Relaxed structures from a DFT study of SiH2I adsorbed on Si/Ti-terminated C54-TiSi2(131) (axes a < b < c)

They can include metastable forms and reference structures, such as a clean host or a free molecule. Learned potentials proposed many of the starting structures, and made any amorphous part.

A slab (H2ISi49Ti24), relaxed in rev-vdW-DF2 with the first 36 atoms held:
76
Lattice="11.2998 0 0 -0.3276 9.7828 0 0 0 25" pbc="T T F"
Ti 2.534 0.134 6.02
Si -0.004 1.211 6
Si 8.731 2.317 6.04
Ti 6.192 3.394 6.02
Si 3.653 4.472 6
Si 1.088 5.578 6.04
Ti 9.849 6.655 6.02
Si 7.311 7.733 6
Si 4.746 8.839 6.04
Si 6.667 0.95 6.575
Si 4.103 2.057 6.615
Ti 1.564 3.134 6.596
Si 10.325 4.211 6.575
Si 7.76 5.317 6.615
Ti 5.221 6.395 6.596
Si 2.682 7.472 6.575
Si 0.117 8.578 6.615
Ti 8.879 9.656 6.596
Si 4.083 0.167 8.302
Si 1.518 1.274 8.342
Ti 10.279 2.351 8.322
Si 7.74 3.428 8.302
Si 5.175 4.535 8.342
Ti 2.636 5.612 8.322
Si 0.098 6.689 8.302
Si 8.832 7.796 8.342
Ti 6.294 8.873 8.322
Si 8.189 1.013 8.918
Ti 5.651 2.09 8.898
Si 3.112 3.168 8.878
Si 0.547 4.274 8.918
Ti 9.308 5.351 8.898
Si 6.769 6.428 8.878
Si 4.204 7.535 8.918
Ti 1.666 8.612 8.898
Si 10.427 9.69 8.878
Ti 3.04 1.329 10.633
Si 0.513 2.387 10.626
Si 4.172 5.65 10.617
Si 7.845 8.9 10.637
Si 5.612 0.244 10.665
Si 9.259 3.509 10.68
Ti 6.704 4.582 10.676
Si 1.61 6.78 10.692
Ti 10.373 7.846 10.674
Ti 9.737 1.039 11.22
Si 7.216 2.14 11.198
Ti 2.088 4.303 11.195
Si 10.886 5.397 11.187
Ti 5.752 7.542 11.211
Si 3.23 8.675 11.203
Si 0.958 0.001 11.299
Si 4.602 3.261 11.251
Si 8.28 6.505 11.27
Si 4.617 1.298 12.784
Ti 7.098 0.278 12.926
Si 1.983 2.468 12.941
Ti 10.784 3.529 12.904
Si 8.321 4.515 12.919
Ti 3.153 6.785 12.888
Si 0.697 7.813 12.921
Si 5.616 5.706 12.969
Si 9.321 8.987 12.978
Ti 9.863 6.508 13.447
Si 7.339 7.518 13.422
Si -0.022 1.038 13.5
Si 8.755 2.086 13.538
Ti 6.181 3.229 13.484
Si 3.595 4.293 13.493
Si 1.105 5.36 13.527
Si 4.713 8.662 13.453
Ti 2.572 0.025 13.573
Si 6.39 1.119 15.202
H 6.094 2.684 15.354
I 3.671 0.66 16.087
H 6.951 0.97 16.587

A slab (H2ISi49Ti24), relaxed in rev-vdW-DF2 with the first 36 atoms held:
76
Lattice="11.2998 0 0 -0.3276 9.7828 0 0 0 25" pbc="T T F"
Ti 2.534 0.134 6.02
Si -0.004 1.211 6
Si 8.731 2.317 6.04
Ti 6.192 3.394 6.02
Si 3.653 4.472 6
Si 1.088 5.578 6.04
Ti 9.849 6.655 6.02
Si 7.311 7.733 6
Si 4.746 8.839 6.04
Si 6.667 0.95 6.575
Si 4.103 2.057 6.615
Ti 1.564 3.134 6.596
Si 10.325 4.211 6.575
Si 7.76 5.317 6.615
Ti 5.221 6.395 6.596
Si 2.682 7.472 6.575
Si 0.117 8.578 6.615
Ti 8.879 9.656 6.596
Si 4.083 0.167 8.302
Si 1.518 1.274 8.342
Ti 10.279 2.351 8.322
Si 7.74 3.428 8.302
Si 5.175 4.535 8.342
Ti 2.636 5.612 8.322
Si 0.098 6.689 8.302
Si 8.832 7.796 8.342
Ti 6.294 8.873 8.322
Si 8.189 1.013 8.918
Ti 5.651 2.09 8.898
Si 3.112 3.168 8.878
Si 0.547 4.274 8.918
Ti 9.308 5.351 8.898
Si 6.769 6.428 8.878
Si 4.204 7.535 8.918
Ti 1.666 8.612 8.898
Si 10.427 9.69 8.878
Si 5.641 0.202 10.598
Si 0.491 2.393 10.604
Si 4.163 5.655 10.624
Si 7.844 8.892 10.609
Ti 3.037 1.326 10.672
Si 9.239 3.53 10.695
Ti 6.701 4.588 10.67
Si 1.604 6.793 10.712
Ti 10.361 7.856 10.69
Ti 9.718 1.042 11.222
Si 7.221 2.146 11.186
Ti 2.081 4.3 11.228
Si 10.876 5.412 11.18
Ti 5.751 7.544 11.22
Si 3.243 8.674 11.208
Si 0.942 0.013 11.299
Si 4.609 3.257 11.279
Si 8.27 6.508 11.28
Si 4.757 1.192 12.7
Ti 7.158 0.241 12.854
Si 1.855 2.448 12.944
Ti 10.758 3.553 12.89
Si 8.289 4.526 12.941
Ti 3.153 6.822 12.912
Si 5.666 5.714 13.008
Si 0.706 7.864 12.967
Si 9.313 8.982 12.981
Si 3.624 4.384 13.412
Ti 2.642 0.104 13.541
Si 8.706 2.109 13.523
Si 1.056 5.417 13.502
Ti 9.862 6.519 13.458
Si 7.287 7.554 13.497
Si 11.186 1.078 13.556
Ti 6.116 3.171 13.555
Si 4.809 8.61 13.571
Si 3.756 2.285 14.706
H 3.466 0.725 15.169
H 5.308 2.393 15.2
I 2.732 3.175 16.855

A slab (H2ISi49Ti24), relaxed in rev-vdW-DF2 with the first 36 atoms held:
76
Lattice="11.2998 0 0 -0.3276 9.7828 0 0 0 25" pbc="T T F"
Ti 2.534 0.134 6.02
Si -0.004 1.211 6
Si 8.731 2.317 6.04
Ti 6.192 3.394 6.02
Si 3.653 4.472 6
Si 1.088 5.578 6.04
Ti 9.849 6.655 6.02
Si 7.311 7.733 6
Si 4.746 8.839 6.04
Si 6.667 0.95 6.575
Si 4.103 2.057 6.615
Ti 1.564 3.134 6.596
Si 10.325 4.211 6.575
Si 7.76 5.317 6.615
Ti 5.221 6.395 6.596
Si 2.682 7.472 6.575
Si 0.117 8.578 6.615
Ti 8.879 9.656 6.596
Si 4.083 0.167 8.302
Si 1.518 1.274 8.342
Ti 10.279 2.351 8.322
Si 7.74 3.428 8.302
Si 5.175 4.535 8.342
Ti 2.636 5.612 8.322
Si 0.098 6.689 8.302
Si 8.832 7.796 8.342
Ti 6.294 8.873 8.322
Si 8.189 1.013 8.918
Ti 5.651 2.09 8.898
Si 3.112 3.168 8.878
Si 0.547 4.274 8.918
Ti 9.308 5.351 8.898
Si 6.769 6.428 8.878
Si 4.204 7.535 8.918
Ti 1.666 8.612 8.898
Si 10.427 9.69 8.878
Si 0.516 2.38 10.623
Si 4.164 5.644 10.614
Si 7.826 8.916 10.614
Si 5.602 0.254 10.681
Ti 3.048 1.327 10.681
Si 9.249 3.529 10.691
Ti 6.697 4.597 10.683
Si 1.612 6.768 10.673
Ti 10.368 7.847 10.657
Ti 9.728 1.046 11.242
Si 7.222 2.154 11.175
Ti 2.083 4.284 11.23
Si 10.873 5.422 11.207
Ti 5.742 7.558 11.187
Si 3.248 8.651 11.157
Si 4.6 3.266 11.282
Si 8.273 6.527 11.271
Si 0.64 9.765 11.302
Ti 7.134 0.288 12.894
Si 4.693 1.289 12.876
Ti 10.783 3.568 12.886
Si 8.321 4.6 12.94
Ti 3.146 6.789 12.878
Si 0.702 7.802 12.895
Si 9.256 8.946 12.899
Si 1.978 2.435 13.044
Si 5.62 5.736 12.959
Si 11.18 1.139 13.516
Si 8.661 2.192 13.486
Ti 6.196 3.276 13.45
Si 3.613 4.302 13.498
Si 1.122 5.351 13.532
Ti 9.874 6.561 13.541
Si 7.219 7.571 13.493
Si 4.781 8.612 13.489
Ti 2.286 9.72 13.47
H 1.92 9.388 15.344
Si 0.375 9.781 15.362
I 10.45 7.65 16.182
H 0.682 0.755 16.655
